Relaxed surfaces of Cu10Se3I32Li12Ag12 (P2)

Miller indices refer to the conventional cell with roughly a = 13.0 Å, b = 5.9 Å, c = 29.1 Å, beta = 84.7°. A slab's termination, or an adsorbate's site, needn't be the most stable one. Unless it was free, the lattice is the bulk crystal's, which may come from another functional.

A (001) slab with H added as an adsorbate (12 Ag, 10 Cu, 1 H, 32 I, 12 Li and 3 Se atoms), relaxed in r2SCAN with the first 57 atoms held:
70
Lattice="5.87 0 0 0 13.0425 0 0 0 40.3411" pbc="T T F"
I 3.441 6.742 5.956
I 0.489 10.184 5.96
I 3.43 0.42 6.182
I 0.476 3.508 6.205
Ag 1.843 8.331 7.734
Ag 4.783 8.579 7.754
Ag 4.795 11.609 7.947
Ag 4.774 5.11 8.008
Ag 1.869 5.35 7.959
Ag 1.826 11.871 7.956
Ag 1.849 1.827 8.177
Ag 4.783 2.077 8.199
I 3.196 10.002 9.708
I 0.297 6.952 9.766
I 0.273 0.213 9.976
I 3.19 3.691 9.979
I 3.94 6.514 13.106
I 4.308 1.989 13.343
I 4.35 11.003 13.329
Ag 5.4 4.412 14.037
Ag 5.441 8.582 14.046
Cu 5.485 13.026 14.272
Li 3.141 6.505 15.716
Li 3.14 10.904 15.744
Li 3.116 2.115 15.763
I 1.534 4.334 15.906
I 1.556 8.686 15.924
I 1.451 13.024 15.961
I 4.398 2.169 18.22
Li 0.128 4.332 18.226
I 4.398 6.507 18.217
Li 0.126 8.684 18.229
I 4.399 10.848 18.219
Li 0.155 13.029 18.379
I 1.65 4.367 20.488
I 1.65 8.651 20.489
I 1.729 13.031 20.548
Cu 3.189 2.176 20.62
Cu 3.159 6.509 20.611
Cu 3.189 10.842 20.618
Se 4.498 2.493 22.478
Cu 5.698 4.457 22.48
Se 4.552 6.511 22.484
Cu 5.698 8.566 22.481
Se 4.498 10.53 22.477
Cu 3.192 2.185 24.341
Cu 3.193 10.841 24.339
Cu 3.162 6.513 24.359
I 1.74 13.034 24.405
I 1.653 4.373 24.475
I 1.652 8.654 24.477
Li 0.158 13.035 26.567
I 4.412 2.179 26.734
Li 0.137 4.345 26.74
Li 0.14 8.684 26.746
I 4.41 10.848 26.735
I 4.4 6.516 26.756
I 1.627 4.249 29.05
I 1.63 8.776 29.054
I 1.182 13.037 29.205
H 4.007 13.03 29.297
Li 3.193 1.9 29.371
Li 3.131 6.51 29.352
Li 3.188 11.127 29.369
Cu 4.847 13.034 30.575
Ag 5.49 4.253 30.888
Ag 5.491 8.764 30.885
I 4.247 6.51 31.839
I 4.223 2.075 31.965
I 4.224 10.951 31.962

A (001) slab with H added as an adsorbate (12 Ag, 10 Cu, 1 H, 32 I, 12 Li and 3 Se atoms), relaxed in r2SCAN with the first 57 atoms held:
70
Lattice="5.87 0 0 0 13.0425 0 0 0 40.3411" pbc="T T F"
I 3.441 6.742 5.956
I 0.489 10.184 5.96
I 3.43 0.42 6.182
I 0.476 3.508 6.205
Ag 1.843 8.331 7.734
Ag 4.783 8.579 7.754
Ag 4.795 11.609 7.947
Ag 4.774 5.11 8.008
Ag 1.869 5.35 7.959
Ag 1.826 11.871 7.956
Ag 1.849 1.827 8.177
Ag 4.783 2.077 8.199
I 3.196 10.002 9.708
I 0.297 6.952 9.766
I 0.273 0.213 9.976
I 3.19 3.691 9.979
I 3.94 6.514 13.106
I 4.308 1.989 13.343
I 4.35 11.003 13.329
Ag 5.4 4.412 14.037
Ag 5.441 8.582 14.046
Cu 5.485 13.026 14.272
Li 3.141 6.505 15.716
Li 3.14 10.904 15.744
Li 3.116 2.115 15.763
I 1.534 4.334 15.906
I 1.556 8.686 15.924
I 1.451 13.024 15.961
I 4.398 2.169 18.22
Li 0.128 4.332 18.226
I 4.398 6.507 18.217
Li 0.126 8.684 18.229
I 4.399 10.848 18.219
Li 0.155 13.029 18.379
I 1.65 4.367 20.488
I 1.65 8.651 20.489
I 1.729 13.031 20.548
Cu 3.189 2.176 20.62
Cu 3.159 6.509 20.611
Cu 3.189 10.842 20.618
Se 4.498 2.493 22.478
Cu 5.698 4.457 22.48
Se 4.552 6.511 22.484
Cu 5.698 8.566 22.481
Se 4.498 10.53 22.477
Cu 3.192 2.185 24.341
Cu 3.193 10.841 24.339
Cu 3.162 6.513 24.359
I 1.74 13.034 24.405
I 1.653 4.373 24.475
I 1.652 8.654 24.477
Li 0.158 13.035 26.567
I 4.412 2.179 26.734
Li 0.137 4.345 26.74
Li 0.14 8.684 26.746
I 4.41 10.848 26.735
I 4.4 6.516 26.756
I 1.308 0.026 29.079
I 1.682 4.35 29.12
I 1.532 8.658 29.058
Li 2.993 10.931 29.126
Li 3.199 2.066 29.317
Li 3.29 6.575 29.374
Ag 5.538 4.357 31.079
Cu 5.669 12.382 31.175
Ag 5.8 9.517 31.257
H 0.731 11.133 31.492
I 4.624 1.807 31.676
I 4.63 6.88 31.753
I 3.493 11.068 31.887

A (001) slab with CO added as an adsorbate (12 Ag, 1 C, 10 Cu, 32 I, 12 Li, 1 O and 3 Se atoms), relaxed in r2SCAN with the first 57 atoms held:
71
Lattice="5.87 0 0 0 13.0425 0 0 0 40.3411" pbc="T T F"
I 3.441 6.742 5.956
I 0.489 10.184 5.96
I 3.43 0.42 6.182
I 0.476 3.508 6.205
Ag 1.843 8.331 7.734
Ag 4.783 8.579 7.754
Ag 4.795 11.609 7.947
Ag 4.774 5.11 8.008
Ag 1.869 5.35 7.959
Ag 1.826 11.871 7.956
Ag 1.849 1.827 8.177
Ag 4.783 2.077 8.199
I 3.196 10.002 9.708
I 0.297 6.952 9.766
I 0.273 0.213 9.976
I 3.19 3.691 9.979
I 3.94 6.514 13.106
I 4.308 1.989 13.343
I 4.35 11.003 13.329
Ag 5.4 4.412 14.037
Ag 5.441 8.582 14.046
Cu 5.485 13.026 14.272
Li 3.141 6.505 15.716
Li 3.14 10.904 15.744
Li 3.116 2.115 15.763
I 1.534 4.334 15.906
I 1.556 8.686 15.924
I 1.451 13.024 15.961
I 4.398 2.169 18.22
Li 0.128 4.332 18.226
I 4.398 6.507 18.217
Li 0.126 8.684 18.229
I 4.399 10.848 18.219
Li 0.155 13.029 18.379
I 1.65 4.367 20.488
I 1.65 8.651 20.489
I 1.729 13.031 20.548
Cu 3.189 2.176 20.62
Cu 3.159 6.509 20.611
Cu 3.189 10.842 20.618
Se 4.498 2.493 22.478
Cu 5.698 4.457 22.48
Se 4.552 6.511 22.484
Cu 5.698 8.566 22.481
Se 4.498 10.53 22.477
Cu 3.192 2.185 24.341
Cu 3.193 10.841 24.339
Cu 3.162 6.513 24.359
I 1.74 13.034 24.405
I 1.653 4.373 24.475
I 1.652 8.654 24.477
Li 0.158 13.035 26.567
I 4.412 2.179 26.734
Li 0.137 4.345 26.74
Li 0.14 8.684 26.746
I 4.41 10.848 26.735
I 4.4 6.516 26.756
I 1.608 4.322 29.053
I 1.608 8.707 29.058
Li 3.107 2.009 29.229
Li 3.108 11.022 29.23
I 1.269 13.036 29.173
Li 3.198 6.514 29.344
Ag 5.471 4.343 30.912
Ag 5.469 8.688 30.916
Cu 0.125 13.038 31.59
I 4.285 1.993 31.687
I 4.285 11.04 31.688
I 4.153 6.514 31.922
C 1.234 13.038 33.03
O 1.799 13.037 34.013

A (001) slab (12 Ag, 10 Cu, 32 I, 12 Li and 3 Se atoms), relaxed in r2SCAN with the first 57 atoms held:
69
Lattice="5.87 0 0 0 13.0425 0 0 0 40.3411" pbc="T T F"
I 3.441 6.742 5.956
I 0.489 10.184 5.96
I 3.43 0.42 6.182
I 0.476 3.508 6.205
Ag 1.843 8.331 7.734
Ag 4.783 8.579 7.754
Ag 4.795 11.609 7.947
Ag 4.774 5.11 8.008
Ag 1.869 5.35 7.959
Ag 1.826 11.871 7.956
Ag 1.849 1.827 8.177
Ag 4.783 2.077 8.199
I 3.196 10.002 9.708
I 0.297 6.952 9.766
I 0.273 0.213 9.976
I 3.19 3.691 9.979
I 3.94 6.514 13.106
I 4.308 1.989 13.343
I 4.35 11.003 13.329
Ag 5.4 4.412 14.037
Ag 5.441 8.582 14.046
Cu 5.485 13.026 14.272
Li 3.141 6.505 15.716
Li 3.14 10.904 15.744
Li 3.116 2.115 15.763
I 1.534 4.334 15.906
I 1.556 8.686 15.924
I 1.451 13.024 15.961
I 4.398 2.169 18.22
Li 0.128 4.332 18.226
I 4.398 6.507 18.217
Li 0.126 8.684 18.229
I 4.399 10.848 18.219
Li 0.155 13.029 18.379
I 1.65 4.367 20.488
I 1.65 8.651 20.489
I 1.729 13.031 20.548
Cu 3.189 2.176 20.62
Cu 3.159 6.509 20.611
Cu 3.189 10.842 20.618
Se 4.498 2.493 22.478
Cu 5.698 4.457 22.48
Se 4.552 6.511 22.484
Cu 5.698 8.566 22.481
Se 4.498 10.53 22.477
Cu 3.192 2.185 24.341
Cu 3.193 10.841 24.339
Cu 3.162 6.513 24.359
I 1.74 13.034 24.405
I 1.653 4.373 24.475
I 1.652 8.654 24.477
Li 0.158 13.035 26.567
I 4.412 2.179 26.734
Li 0.137 4.345 26.74
Li 0.14 8.684 26.746
I 4.41 10.848 26.735
I 4.4 6.516 26.756
I 1.586 4.341 29.057
I 1.587 8.687 29.063
I 1.375 13.035 29.083
Li 3.136 2.09 29.251
Li 3.207 6.514 29.336
Li 3.137 10.939 29.254
Cu 5.413 13.035 30.801
Ag 5.464 4.354 30.925
Ag 5.462 8.674 30.928
I 4.269 2.024 31.748
I 4.27 11.006 31.751
I 4.122 6.513 31.933
